Relaxed point defects in Th2YSCuO5 (P4/nmm)

Each is one defect in a periodic cell, named by the atoms that it adds and removes. Nearby atoms may have rearranged, and its site needn't be the most stable one. Unless it was free, the lattice is the bulk crystal's, which may come from another functional.

One interstitial Y atom (Cu10O50S10Th20Y11, charge +3), loosely relaxed in r2SCAN:
101
Lattice="-3.9208 -7.8416 0 -7.8416 3.9208 0 0 -3.9208 -19.4059" pbc="T T T"
O -6.872 -8.817 -19.401
O -4.914 -6.857 -19.403
O -6.87 -4.895 -19.403
O -2.953 -4.898 -19.403
O -8.833 -2.936 -19.4
O -4.913 -2.937 -19.4
Th -6.879 -6.851 -18.054
Th -2.956 -6.858 -18.054
Th -6.871 -2.933 -18.052
Th -2.951 -2.941 -18.055
Th -10.794 -6.857 -18.048
O -6.877 -8.816 -16.622
O -2.959 -8.814 -16.633
O -8.834 -6.853 -16.63
O -4.922 -6.848 -16.614
O -6.867 -4.89 -16.614
O -2.963 -4.901 -16.614
O -8.836 -2.936 -16.621
O -4.908 -2.943 -16.612
O -0.997 -2.938 -16.632
O -6.873 -0.977 -16.63
Th -4.932 -8.8 -15.308
Th -8.823 -4.883 -15.308
Th -4.915 -4.895 -15.272
Th -1.01 -4.911 -15.308
Th -4.904 -0.987 -15.305
O -8.816 -6.852 -13.886
O -10.802 -4.869 -13.891
O -1.027 -2.939 -13.892
O -6.872 -1.001 -13.887
O -6.875 -8.814 -13.802
O -4.924 -6.864 -13.817
O -6.881 -4.889 -13.82
O -2.946 -4.901 -13.816
O -8.838 -2.937 -13.805
O -4.91 -2.927 -13.816
Y -10.812 -6.853 -13.055
Y -2.961 -6.861 -12.832
Y -6.887 -6.849 -12.83
Y -6.88 -2.931 -12.83
Y -2.957 -2.933 -12.827
S -4.868 -4.906 -11.272
S -4.78 -9.038 -11.014
S -8.941 -4.993 -11.046
S -8.59 -0.924 -11.022
S -4.899 -0.848 -11
Y -6.786 0.956 -10.102
Cu -3.238 -7.944 -9.878
Cu -7.864 -6.536 -9.883
Cu -3.127 -5.381 -9.866
Cu -1.82 -3.278 -9.871
Cu -4.374 -3.164 -9.881
Cu -6.514 -1.888 -9.882
Cu -5.329 -6.609 -9.834
Cu -6.573 -4.42 -9.844
Cu -8.791 -2.979 -9.768
Cu -2.869 -0.987 -9.717
S -6.697 -6.993 -8.126
S -2.796 -6.737 -8.141
S -6.963 -3.078 -8.126
S -3.039 -2.84 -8.128
S -6.861 0.982 -7.747
Y -8.828 -4.898 -6.594
Y -4.9 -4.9 -6.62
Y -8.819 -0.976 -6.597
Y -4.901 -0.979 -6.596
Y -0.98 -0.988 -6.595
O -4.895 -6.86 -5.575
O -6.859 -4.907 -5.576
O -2.943 -4.895 -5.575
O -8.822 -2.938 -5.558
O -4.907 -2.943 -5.576
O -2.941 -0.98 -5.557
O -10.781 -4.874 -5.534
O -1.006 -2.941 -5.531
O -6.86 -1.007 -5.536
O -4.874 0.979 -5.539
Th -6.86 -6.859 -4.151
Th -10.787 -2.932 -4.152
Th -6.863 -2.946 -4.151
Th -2.952 -2.939 -4.149
Th -6.862 0.981 -4.143
O -4.902 -6.859 -2.783
O -10.789 -4.901 -2.777
O -6.869 -4.903 -2.785
O -2.948 -4.894 -2.783
O -8.828 -2.936 -2.781
O -4.911 -2.937 -2.781
O -6.868 -0.975 -2.778
O -2.947 -0.978 -2.782
O -8.824 0.983 -2.777
O -4.909 0.983 -2.777
Th -8.827 -4.898 -1.397
Th -4.915 -4.898 -1.398
Th -8.829 -0.973 -1.395
Th -4.909 -0.975 -1.399
Th -0.991 -0.98 -1.396
O -4.913 -6.857 -0.004
O -2.955 -4.896 -0.005
O -8.834 -2.934 -0.003
O -6.87 2.944 -0.002

One interstitial Y atom (Cu10O50S10Th20Y11, charge +1), loosely relaxed in r2SCAN:
101
Lattice="-3.9208 -7.8416 0 -7.8416 3.9208 0 0 -3.9208 -19.4059" pbc="T T T"
Th -6.894 -6.854 -18.054
Th -10.809 -6.857 -18.045
Th -2.964 -6.861 -18.047
Th -6.884 -2.941 -18.048
Th -2.964 -2.942 -18.05
O -6.883 -8.823 -16.676
O -2.959 -8.821 -16.659
O -8.845 -6.864 -16.671
O -4.927 -6.868 -16.655
O -4.921 -2.957 -16.665
O -6.879 -4.902 -16.642
O -2.959 -4.911 -16.637
O -1.004 -2.954 -16.648
O -8.843 -2.944 -16.632
O -6.887 -0.989 -16.647
Th -4.929 -8.822 -15.301
Th -8.829 -4.897 -15.284
Th -4.917 -4.923 -15.27
Th -1.004 -4.927 -15.262
Th -4.916 -1.002 -15.305
O -6.865 -8.858 -13.934
O -8.837 -6.887 -13.946
O -4.921 -6.871 -13.859
O -10.799 -4.869 -13.913
O -2.948 -4.939 -13.855
O -4.909 -2.982 -13.915
O -1.01 -2.956 -13.902
O -6.868 -1.007 -13.877
O -6.884 -4.925 -13.845
O -8.829 -2.977 -13.805
Y -10.807 -6.809 -12.948
Y -6.898 -6.927 -12.832
Y -2.991 -6.864 -12.757
Y -6.835 -2.964 -12.812
Y -2.951 -2.968 -12.813
S -4.662 -1.242 -11.423
S -4.873 -8.781 -11.268
S -9.064 -5.479 -11.157
S -8.727 -1.027 -11.226
S -4.763 -4.845 -11.121
Cu -6.847 -5.069 -10.483
Cu -3.103 -0.599 -9.956
Y -6.494 -0.272 -9.952
Cu -4.987 -6.797 -9.818
Cu -10.788 -4.577 -9.808
Cu -4.367 -2.852 -9.764
Cu -2.522 -4.626 -9.637
Cu -8.754 -2.563 -9.572
Cu -1.134 -2.276 -9.509
Cu -8.564 -6.202 -9.018
S -7.507 -4.079 -8.569
S -3.01 -6.666 -8.402
Cu -6.37 -2.33 -8.438
S -6.695 -7.158 -8.195
S -2.777 -2.949 -8.157
S -6.898 1.447 -8.125
Y -4.943 -4.917 -6.708
Y -8.895 -0.919 -6.651
Y -4.846 -0.904 -6.628
Y -1.029 -0.939 -6.619
Y -8.941 -4.849 -6.48
O -4.938 -2.921 -5.663
O -4.938 -6.804 -5.573
O -6.886 -4.871 -5.565
O -3.001 -4.874 -5.582
O -8.868 -2.859 -5.565
O -1.017 -2.926 -5.553
O -6.884 -0.948 -5.633
O -10.882 -4.837 -5.466
O -2.94 -0.96 -5.5
O -4.934 1.015 -5.519
Th -6.878 -6.825 -4.151
Th -6.881 -2.901 -4.208
Th -2.984 -2.923 -4.179
Th -6.915 0.989 -4.157
Th -2.996 -6.809 -4.149
O -4.937 -6.836 -2.781
O -10.819 -4.882 -2.766
O -6.895 -4.865 -2.801
O -2.98 -4.868 -2.786
O -8.853 -2.918 -2.807
O -4.938 -2.915 -2.825
O -6.893 -0.961 -2.814
O -2.973 -0.96 -2.775
O -8.865 0.994 -2.791
O -4.933 1.002 -2.787
Th -8.854 -4.884 -1.407
Th -4.942 -4.877 -1.402
Th -8.85 -0.969 -1.406
Th -4.93 -0.961 -1.41
Th -1.013 -0.97 -1.398
O -4.93 -6.849 -0.021
O -6.891 -4.89 -0.025
O -2.972 -4.892 -0.025
O -8.854 -2.927 -0.03
O -4.928 -2.927 -0.027
O -6.89 -0.971 -0.026
O -2.973 -0.976 -0.01
O -8.85 0.988 -0.013
O -4.929 0.989 -0.021
O -6.891 2.946 -0.008

One interstitial Cu atom (Cu11O50S10Th20Y10, charge +1), loosely relaxed in r2SCAN:
101
Lattice="-3.9208 -7.8416 0 -7.8416 3.9208 0 0 -3.9208 -19.4059" pbc="T T T"
Th -10.774 -6.863 -18.023
Th -6.852 -6.866 -18.029
Th -2.935 -6.86 -18.029
Th -6.845 -2.94 -18.028
Th -2.933 -2.936 -18.023
O -6.853 -8.819 -16.61
O -2.938 -8.818 -16.617
O -8.815 -6.859 -16.616
O -4.894 -6.858 -16.615
O -6.856 -4.9 -16.628
O -2.926 -4.9 -16.619
O -8.813 -2.939 -16.619
O -4.891 -2.938 -16.617
O -0.972 -2.938 -16.607
O -6.853 -0.98 -16.611
Th -4.9 -8.814 -15.227
Th -8.825 -4.897 -15.24
Th -4.887 -4.896 -15.246
Th -0.967 -4.901 -15.227
Th -4.892 -0.978 -15.228
O -6.855 -4.894 -13.859
O -6.859 -8.808 -13.809
O -8.817 -6.853 -13.822
O -4.89 -6.847 -13.822
O -10.786 -4.887 -13.817
O -2.927 -4.904 -13.824
O -8.821 -2.942 -13.824
O -4.895 -2.941 -13.825
O -0.97 -2.936 -13.809
O -6.85 -0.981 -13.809
Y -10.762 -6.845 -12.761
Y -6.85 -6.81 -12.753
Y -2.942 -2.945 -12.769
Y -2.937 -6.856 -12.727
Y -6.865 -2.976 -12.748
S -4.969 -8.675 -11.18
S -8.822 -4.889 -11.174
S -4.915 -4.886 -11.17
S -8.782 -1.087 -11.211
S -4.887 -0.982 -11.16
Cu -4.321 -3.077 -9.959
Cu -7.137 -8.099 -9.874
Cu -9.202 -6.719 -9.91
Cu -6.884 -4.942 -9.769
Cu -1.848 -2.272 -9.771
Cu -6.385 -1.806 -9.79
Cu -7.785 0.169 -9.773
Cu -4.857 -6.685 -9.697
Cu -8.755 -3.012 -9.736
Cu -11.139 -4.996 -9.63
Cu -2.562 -4.888 -9.59
S -2.917 -6.889 -8.361
S -6.778 -6.767 -8.197
S -6.945 -3.081 -8.17
S -2.982 -3.071 -8.125
S -6.751 1.089 -8.144
Y -8.795 -4.901 -6.697
Y -4.901 -4.928 -6.699
Y -8.82 -1.022 -6.682
Y -4.882 -0.987 -6.691
Y -0.956 -0.964 -6.685
O -4.884 -6.872 -5.594
O -10.768 -4.901 -5.603
O -6.847 -4.913 -5.585
O -2.931 -4.923 -5.6
O -8.816 -2.954 -5.587
O -0.966 -2.952 -5.626
O -4.89 -2.946 -5.613
O -6.844 -0.99 -5.625
O -2.927 -0.989 -5.623
O -4.884 0.967 -5.606
Th -6.852 -6.871 -4.197
Th -2.927 -2.95 -4.21
Th -10.77 -2.95 -4.193
Th -6.846 -2.949 -4.2
Th -6.85 0.974 -4.211
O -4.891 -6.866 -2.804
O -10.771 -4.911 -2.808
O -6.85 -4.907 -2.807
O -2.928 -4.904 -2.807
O -8.808 -2.947 -2.803
O -4.887 -2.948 -2.816
O -6.849 -0.984 -2.821
O -2.929 -0.99 -2.818
O -8.81 0.974 -2.819
O -4.89 0.976 -2.812
Th -8.808 -4.905 -1.407
Th -4.892 -4.904 -1.407
Th -8.807 -0.985 -1.413
Th -4.89 -0.985 -1.416
Th -0.971 -0.983 -1.414
O -4.891 -6.864 -0.005
O -6.851 -4.903 -0.009
O -2.928 -4.903 -0.01
O -8.813 -2.942 -0.008
O -4.89 -2.941 -0.014
O -6.85 -0.982 -0.017
O -2.93 -0.98 -0.014
O -8.812 0.979 -0.013
O -4.889 0.976 -0.014
O -6.853 2.939 -0.01

One interstitial Th atom (Cu10O50S10Th21Y10, charge +4), loosely relaxed in r2SCAN:
101
Lattice="-3.9208 -7.8416 0 -7.8416 3.9208 0 0 -3.9208 -19.4059" pbc="T T T"
O -8.835 -6.865 -19.384
Th -10.797 -6.864 -18.077
Th -6.87 -6.859 -18.075
Th -2.958 -6.864 -18.11
Th -6.871 -2.938 -18.099
Th -2.947 -2.942 -18.109
O -6.88 -8.832 -16.673
O -2.931 -8.811 -16.675
O -4.921 -6.857 -16.694
O -6.871 -4.886 -16.665
O -2.947 -4.903 -16.683
O -8.832 -2.954 -16.664
O -4.9 -2.926 -16.668
O -0.977 -2.944 -16.701
O -6.856 -0.993 -16.67
O -8.826 -6.86 -16.454
Th -4.907 -8.819 -15.378
Th -4.883 -4.903 -15.34
Th -1.002 -4.9 -15.345
Th -8.811 -4.837 -15.313
Th -4.905 -1.042 -15.313
O -4.735 -6.893 -13.977
O -1.144 -2.908 -13.981
O -6.903 -8.729 -13.862
O -10.727 -4.982 -13.89
O -6.861 -4.988 -13.859
O -2.929 -4.906 -13.868
O -4.934 -2.958 -13.916
O -8.775 -2.92 -13.913
O -6.85 -0.894 -13.879
Y -6.472 -6.866 -12.802
Y -2.84 -6.859 -12.819
Y -3.037 -2.957 -12.82
Y -6.858 -2.931 -12.82
Y -7.228 0.997 -12.84
O -8.819 -6.862 -12.684
S -4.797 -8.802 -11.19
S -4.82 -4.97 -11.219
S -8.711 -0.882 -11.154
S -8.747 -4.23 -10.976
S -4.894 -1.662 -10.968
Th -8.846 -6.867 -10.554
Cu -4.532 -6.815 -9.971
Cu -1.11 -2.895 -9.977
Cu -2.865 -4.854 -9.837
Cu -6.688 -4.727 -9.831
Cu -2.891 -1.198 -9.751
Cu -6.942 -1.179 -9.651
Cu -10.795 -4.738 -9.604
Cu -4.78 -3.214 -9.305
Cu -8.897 -2.68 -9.342
S -6.691 -6.913 -8.737
S -6.794 1.01 -8.488
S -2.768 -3.007 -8.273
S -3.002 -6.782 -8.217
S -6.831 -2.993 -8.204
Cu -8.574 -6.865 -7.722
Y -4.93 -4.967 -6.674
Y -1.023 -0.995 -6.702
Y -8.879 -0.92 -6.669
Y -8.891 -4.581 -6.621
Y -4.975 -1.312 -6.625
O -4.924 0.973 -5.792
O -4.981 -6.889 -5.657
O -2.995 -1.033 -5.672
O -10.817 -4.862 -5.639
O -6.94 -4.893 -5.646
O -2.981 -4.9 -5.613
O -0.971 -2.924 -5.633
O -6.873 -1.002 -5.633
O -4.932 -3.079 -5.527
O -8.864 -2.814 -5.519
Th -6.92 -6.872 -4.256
Th -3.007 -6.844 -4.165
Th -2.939 -2.959 -4.173
Th -6.869 0.981 -4.244
Th -6.899 -2.951 -4.132
O -4.952 -6.857 -2.858
O -10.81 -4.903 -2.851
O -2.963 -0.982 -2.864
O -4.93 0.979 -2.9
O -6.896 -4.915 -2.842
O -2.966 -4.902 -2.82
O -8.861 -2.947 -2.784
O -4.921 -2.942 -2.81
O -6.882 -0.978 -2.84
O -8.825 0.97 -2.847
Th -0.999 -0.981 -1.453
Th -8.849 -4.906 -1.437
Th -4.93 -4.905 -1.427
Th -8.838 -0.979 -1.424
Th -4.919 -0.983 -1.449
O -4.907 -6.866 -0.056
O -2.958 -0.981 -0.068
O -8.834 0.982 -0.052
O -4.917 0.977 -0.068
O -6.877 2.943 -0.055
O -6.883 -4.899 -0.048
O -2.958 -4.907 -0.045
O -4.929 -2.939 -0.043
O -6.878 -0.984 -0.047

One interstitial Th atom (Cu10O50S10Th21Y10, charge +3, atomic moments summing to 0.7 μB), loosely relaxed in r2SCAN:
101
Lattice="-3.9208 -7.8416 0 -7.8416 3.9208 0 0 -3.9208 -19.4059" pbc="T T T"
O -8.836 -6.866 -19.387
Th -10.791 -6.868 -18.061
Th -6.872 -6.856 -18.059
Th -2.954 -6.864 -18.094
Th -6.871 -2.941 -18.084
Th -2.949 -2.94 -18.097
O -6.878 -8.831 -16.673
O -2.926 -8.814 -16.673
O -4.918 -6.858 -16.695
O -6.868 -4.886 -16.662
O -2.943 -4.9 -16.683
O -8.831 -2.959 -16.653
O -4.9 -2.921 -16.658
O -0.976 -2.944 -16.7
O -6.854 -0.994 -16.665
O -8.823 -6.86 -16.451
Th -4.9 -8.823 -15.361
Th -4.876 -4.9 -15.328
Th -0.998 -4.899 -15.328
Th -8.808 -4.845 -15.288
Th -4.903 -1.033 -15.288
O -4.714 -6.887 -13.982
O -1.143 -2.914 -13.977
O -6.887 -8.745 -13.88
O -10.734 -4.969 -13.891
O -6.842 -4.96 -13.87
O -2.926 -4.903 -13.867
O -4.92 -2.953 -13.907
O -8.777 -2.924 -13.902
O -6.858 -0.918 -13.878
O -8.809 -6.859 -12.832
Y -6.481 -6.865 -12.814
Y -2.843 -6.853 -12.792
Y -3.018 -2.958 -12.794
Y -6.851 -2.932 -12.793
Y -7.206 0.995 -12.819
S -4.842 -8.805 -11.201
S -4.802 -4.977 -11.217
S -8.772 -0.872 -11.165
S -8.726 -4.219 -10.977
S -4.913 -1.66 -10.983
Th -8.795 -6.856 -10.661
Cu -4.565 -6.832 -9.957
Cu -1.089 -2.887 -9.927
Cu -6.654 -4.792 -9.796
Cu -2.888 -4.842 -9.839
Cu -10.803 -4.769 -9.673
Cu -2.89 -1.179 -9.745
Cu -6.951 -1.112 -9.682
Cu -8.897 -2.64 -9.357
Cu -4.786 -3.196 -9.309
S -6.641 -6.941 -8.592
S -6.817 1.01 -8.471
S -2.779 -3.008 -8.263
S -2.999 -6.814 -8.229
S -6.837 -2.975 -8.223
Cu -8.62 -6.865 -7.789
Y -4.933 -4.974 -6.692
Y -1.026 -0.986 -6.716
Y -8.881 -0.923 -6.686
Y -8.893 -4.595 -6.638
Y -4.977 -1.296 -6.638
O -4.929 0.972 -5.796
O -2.995 -1.033 -5.659
O -4.974 -6.888 -5.636
O -10.818 -4.862 -5.633
O -6.938 -4.895 -5.643
O -2.981 -4.904 -5.616
O -0.976 -2.925 -5.634
O -6.877 -1.005 -5.628
O -4.933 -3.076 -5.538
O -8.865 -2.821 -5.528
Th -6.923 -6.872 -4.257
Th -3.008 -6.844 -4.169
Th -2.942 -2.961 -4.18
Th -6.873 0.98 -4.25
Th -6.899 -2.955 -4.144
O -4.953 -6.859 -2.851
O -10.809 -4.904 -2.85
O -2.967 -0.984 -2.86
O -4.934 0.978 -2.901
O -6.899 -4.915 -2.841
O -2.965 -4.903 -2.819
O -8.86 -2.947 -2.787
O -4.923 -2.942 -2.814
O -6.883 -0.981 -2.842
O -8.827 0.969 -2.848
Th -1.001 -0.983 -1.451
Th -8.851 -4.909 -1.433
Th -4.932 -4.907 -1.428
Th -8.836 -0.978 -1.42
Th -4.922 -0.982 -1.443
O -4.906 -6.866 -0.053
O -2.958 -0.982 -0.066
O -4.919 0.977 -0.063
O -6.879 2.942 -0.052
O -6.882 -4.898 -0.048
O -2.959 -4.907 -0.043
O -4.928 -2.941 -0.043
O -6.879 -0.984 -0.045
O -8.835 0.982 -0.048

O in place of one Y atom (Cu10O51S10Th20Y9, charge -1), loosely relaxed in r2SCAN:
100
Lattice="-3.9208 -7.8416 0 -7.8416 3.9208 0 0 -3.9208 -19.4059" pbc="T T T"
Th -10.83 -6.86 -17.994
Th -6.916 -6.857 -17.983
Th -2.98 -6.859 -17.994
Th -6.898 -2.947 -17.989
Th -2.978 -2.934 -17.963
O -3.003 -8.821 -16.679
O -8.891 -6.86 -16.66
O -6.915 -0.982 -16.679
O -6.908 -8.802 -16.61
O -4.942 -6.844 -16.602
O -6.9 -4.907 -16.607
O -2.99 -4.906 -16.614
O -8.866 -2.951 -16.604
O -4.945 -2.943 -16.606
O -1.034 -2.939 -16.559
Th -4.927 -8.767 -15.187
Th -0.989 -4.963 -15.192
Th -4.955 -4.883 -15.167
Th -8.905 -4.934 -15.14
Th -4.971 -0.951 -15.146
O -3.023 -8.623 -13.969
O -6.913 -1.167 -13.974
O -8.674 -6.863 -13.948
O -1.031 -2.956 -13.852
O -5.006 -6.814 -13.778
O -2.969 -4.907 -13.771
O -6.891 -4.842 -13.777
O -8.88 -2.951 -13.757
O -4.927 -2.955 -13.792
O -6.858 -8.865 -13.738
Y -3.01 -6.896 -12.723
Y -6.962 -6.843 -12.711
Y -3.059 -2.954 -12.652
Y -6.919 -2.889 -12.715
O -0.788 -2.886 -12.427
S -4.756 -1.039 -11.051
S -8.655 -4.861 -11.026
S -4.777 -4.908 -11.016
S -8.715 -1.128 -10.96
S -4.704 -8.687 -10.919
Cu -0.706 -2.953 -9.861
Cu -8.727 -6.889 -9.796
Cu -6.739 -1.054 -9.765
Cu -2.769 -0.88 -9.834
Cu -10.589 -4.953 -9.658
Cu -4.84 -6.775 -9.569
Cu -6.728 -4.884 -9.636
Cu -2.772 -4.894 -9.643
Cu -8.64 -3.014 -9.588
Cu -4.698 -2.947 -9.646
S -6.82 -6.877 -8.275
S -2.847 -6.9 -8.307
S -6.697 -2.916 -8.259
S -2.759 -2.938 -8.304
S -6.726 0.93 -8.306
Y -8.824 -4.913 -6.723
Y -4.899 -4.89 -6.717
Y -8.816 -0.965 -6.727
Y -4.904 -0.977 -6.729
Y -0.991 -0.989 -6.728
O -4.894 -6.863 -5.633
O -10.778 -4.908 -5.638
O -6.855 -4.901 -5.633
O -2.933 -4.905 -5.638
O -8.812 -2.942 -5.639
O -4.888 -2.939 -5.62
O -0.969 -2.941 -5.617
O -6.853 -0.977 -5.622
O -2.935 -0.982 -5.626
O -4.892 0.979 -5.617
Th -6.865 -6.861 -4.216
Th -10.786 -2.944 -4.225
Th -6.867 -2.936 -4.217
Th -2.947 -2.941 -4.215
Th -6.868 0.98 -4.21
O -4.915 -6.86 -2.826
O -10.799 -4.9 -2.84
O -6.878 -4.9 -2.833
O -2.96 -4.902 -2.844
O -8.835 -2.941 -2.838
O -4.914 -2.938 -2.823
O -6.879 -0.979 -2.828
O -2.958 -0.979 -2.83
O -8.838 0.981 -2.822
O -4.912 0.98 -2.822
Th -8.847 -4.903 -1.396
Th -4.93 -4.895 -1.397
Th -8.85 -0.983 -1.401
Th -4.927 -0.977 -1.394
Th -1.004 -0.979 -1.396
O -4.945 -6.857 -0.007
O -6.896 -4.898 -0.017
O -2.977 -4.894 -0.05
O -8.861 -2.94 -0.036
O -4.938 -2.935 -0.012
O -6.897 -0.98 -0.021
O -2.972 -0.976 -0.02
O -8.859 0.981 -0.015
O -4.934 0.979 -0.007
O -6.896 2.935 -0.046

O in place of one Y atom (Cu10O51S10Th20Y9, charge -3), loosely relaxed in r2SCAN:
100
Lattice="-3.9208 -7.8416 0 -7.8416 3.9208 0 0 -3.9208 -19.4059" pbc="T T T"
O -6.826 -8.823 -19.4
O -4.875 -6.858 -19.403
O -8.787 -2.939 -19.403
O -4.858 -2.94 -19.388
Th -10.746 -6.866 -17.985
Th -2.918 -6.866 -17.967
Th -6.848 -6.848 -17.947
Th -6.815 -2.938 -17.938
Th -2.892 -2.935 -17.921
O -2.936 -8.807 -16.658
O -0.876 -2.947 -16.731
O -6.85 -8.783 -16.593
O -8.817 -6.854 -16.639
O -4.884 -6.844 -16.573
O -6.831 -4.896 -16.577
O -2.925 -4.934 -16.6
O -8.799 -2.945 -16.587
O -4.858 -2.943 -16.554
O -6.831 -0.995 -16.639
Th -4.906 -8.777 -15.147
Th -0.952 -4.959 -15.147
Th -8.859 -4.927 -15.104
Th -4.876 -4.881 -15.08
Th -4.903 -0.941 -15.06
O -2.271 -2.962 -14.705
O -2.994 -8.655 -13.941
O -8.667 -6.822 -13.907
O -6.874 -1.147 -13.924
O -1.086 -2.959 -13.783
O -5.001 -6.842 -13.748
O -6.85 -4.818 -13.74
O -8.846 -2.959 -13.727
O -4.905 -2.949 -13.693
O -6.898 -8.746 -13.584
O -2.996 -5.057 -13.638
Y -2.99 -6.969 -12.62
Y -6.946 -6.803 -12.617
Y -6.905 -2.866 -12.641
Y -3.03 -2.946 -12.592
S -4.871 -8.769 -10.999
S -8.745 -4.88 -11.01
S -4.879 -4.896 -10.98
S -8.823 -1.022 -11.013
S -4.864 -1.04 -10.988
Cu -0.928 -2.942 -9.784
Cu -8.78 -6.88 -9.718
Cu -10.732 -4.961 -9.723
Cu -2.908 -4.94 -9.66
Cu -8.811 -2.944 -9.668
Cu -6.858 -0.964 -9.711
Cu -2.9 -0.997 -9.7
Cu -4.905 -6.862 -9.641
Cu -6.833 -4.842 -9.65
Cu -4.844 -2.949 -9.619
S -6.814 0.971 -8.257
S -2.916 -6.891 -8.221
S -6.854 -6.842 -8.227
S -2.863 -2.956 -8.229
S -6.812 -2.921 -8.206
Y -8.784 -4.904 -6.759
Y -4.868 -4.899 -6.753
Y -8.788 -0.975 -6.761
Y -4.87 -0.976 -6.759
Y -0.94 -0.984 -6.764
O -4.868 -6.864 -5.617
O -10.746 -4.905 -5.61
O -6.825 -4.9 -5.599
O -2.905 -4.899 -5.61
O -8.785 -2.939 -5.614
O -4.864 -2.937 -5.606
O -0.941 -2.939 -5.606
O -6.825 -0.975 -5.604
O -2.904 -0.981 -5.612
O -4.866 0.98 -5.604
Th -6.825 -6.865 -4.221
Th -10.746 -2.94 -4.225
Th -6.827 -2.937 -4.22
Th -2.907 -2.94 -4.22
Th -6.823 0.983 -4.218
O -4.867 -6.862 -2.831
O -10.745 -4.9 -2.819
O -6.827 -4.901 -2.811
O -2.906 -4.899 -2.824
O -8.785 -2.939 -2.822
O -4.868 -2.936 -2.808
O -6.823 -0.977 -2.808
O -2.908 -0.981 -2.81
O -8.786 0.982 -2.813
O -4.863 0.979 -2.801
Th -8.782 -4.903 -1.382
Th -4.871 -4.904 -1.388
Th -8.786 -0.975 -1.389
Th -4.863 -0.976 -1.372
Th -0.947 -0.978 -1.384
O -4.878 -6.862 -0.056
O -2.907 -4.894 -0.041
O -8.77 -2.936 -0.037
O -6.825 -0.97 0
O -2.907 -0.975 0.001
O -6.821 2.928 -0.031

O in place of one Y atom (Cu10O51S10Th20Y9, charge -5), loosely relaxed in r2SCAN:
100
Lattice="-3.9208 -7.8416 0 -7.8416 3.9208 0 0 -3.9208 -19.4059" pbc="T T T"
Th -10.836 -6.845 -17.963
Th -2.921 -6.872 -17.936
Th -2.987 -2.979 -17.917
Th -6.874 -2.917 -17.929
Th -6.882 -6.863 -17.768
O -6.895 -8.932 -16.664
O -2.965 -8.842 -16.654
O -8.94 -6.872 -16.667
O -4.791 -6.864 -16.679
O -6.894 -4.802 -16.675
O -6.893 -0.959 -16.656
O -2.974 -4.902 -16.575
O -4.945 -2.955 -16.564
O -8.846 -2.932 -16.582
O -1.003 -2.944 -16.648
O -6.78 -6.849 -15.165
Th -4.991 -8.768 -15.055
Th -8.86 -4.982 -15.071
Th -5.021 -4.992 -15.075
Th -0.993 -4.888 -15.096
Th -4.899 -0.905 -15.066
O -2.997 -8.608 -13.959
O -1.209 -2.946 -13.929
O -6.869 -1.167 -13.95
O -8.966 -6.847 -13.766
O -2.985 -4.99 -13.734
O -4.88 -2.997 -13.72
O -8.834 -2.933 -13.699
O -6.944 -8.921 -13.594
O -6.911 -4.749 -13.637
O -4.871 -6.835 -13.533
Y -6.993 -6.848 -12.849
Y -2.931 -3.036 -12.652
Y -2.913 -6.946 -12.621
Y -6.863 -2.827 -12.639
S -4.96 -8.811 -10.976
S -8.862 -4.856 -10.972
S -8.922 -0.997 -10.991
S -4.979 -1.024 -10.977
S -4.942 -4.87 -10.934
Cu -8.889 -6.864 -9.755
Cu -5.056 -6.868 -9.707
Cu -10.841 -4.928 -9.701
Cu -6.923 -4.841 -9.668
Cu -8.858 -2.93 -9.664
Cu -1.017 -2.936 -9.721
Cu -3.012 -1 -9.74
Cu -6.944 -0.929 -9.71
Cu -2.994 -4.96 -9.627
Cu -4.906 -2.93 -9.645
S -3.015 -6.88 -8.202
S -6.952 -6.838 -8.221
S -6.908 -2.898 -8.194
S -2.956 -2.945 -8.197
S -6.913 0.977 -8.223
Y -8.856 -4.893 -6.755
Y -8.854 -0.968 -6.751
Y -4.938 -0.969 -6.756
Y -1.014 -0.978 -6.754
Y -4.935 -4.898 -6.75
O -4.943 -6.857 -5.612
O -10.819 -4.896 -5.611
O -6.898 -4.895 -5.607
O -2.978 -4.896 -5.607
O -8.858 -2.932 -5.609
O -4.936 -2.934 -5.61
O -1.014 -2.934 -5.602
O -6.894 -0.97 -5.599
O -2.979 -0.972 -5.608
O -4.939 0.989 -5.607
Th -6.898 -6.855 -4.204
Th -10.817 -2.933 -4.207
Th -6.896 -2.938 -4.213
Th -2.973 -2.94 -4.205
Th -6.889 0.992 -4.202
O -4.937 -6.859 -2.831
O -10.811 -4.891 -2.831
O -6.891 -4.892 -2.823
O -2.971 -4.896 -2.828
O -8.849 -2.934 -2.824
O -4.936 -2.933 -2.822
O -6.888 -0.979 -2.822
O -2.973 -0.98 -2.825
O -8.849 0.982 -2.823
O -4.931 0.984 -2.813
Th -4.946 -4.884 -1.353
Th -1.009 -0.978 -1.38
Th -8.831 -4.885 -1.348
Th -8.833 -0.991 -1.347
Th -4.942 -0.99 -1.338
O -6.888 2.954 -0.056
O -4.948 -6.863 -0.048
O -6.89 -4.902 -0.012
O -2.967 -4.892 -0.048
O -8.841 -2.936 -0.024
O -4.926 -2.944 -0.019
O -6.881 -0.982 -0.022
O -2.961 -0.995 -0.027
O -8.824 0.986 -0.028
O -4.927 0.983 -0.01
